Relaxed structures from a DFT study of gaseous SiHBr2I; name: dibromoiodosilane

They can include metastable forms and fragments. An ion may have rearranged or come apart. Learned potentials proposed many of the starting structures.

The neutral form of SiHBr2I (2 Br, 1 H, 1 I and 1 Si atoms, singlet), relaxed in ωB97X-D3(BJ):
5
pbc="F F F"
Si 0.067 -0.141 -0.004
H 0.437 -1.559 0.078
Br 0.183 0.504 -2.095
Br 1.474 1.032 1.2
I -2.162 0.165 0.82

The cation of SiHBr2I (2 Br, 1 H, 1 I and 1 Si atoms, charge +1, doublet), relaxed in ωB97X-D3(BJ):
5
pbc="F F F"
Si 0.297 -0.173 -0.034
H 0.677 -1.519 -0.46
Br -0.78 0.96 -1.596
Br 1.745 0.936 1.069
I -1.939 -0.204 1.021

The anion of SiHBr2I (2 Br, 1 H, 1 I and 1 Si atoms, charge -1, doublet), relaxed in ωB97X-D3(BJ):
5
pbc="F F F"
Si -0.15 0.079 -0.192
H 0.074 -1.387 -0.095
Br 0.877 0.347 -2.349
Br 1.484 0.882 1.189
I -2.285 0.078 1.448
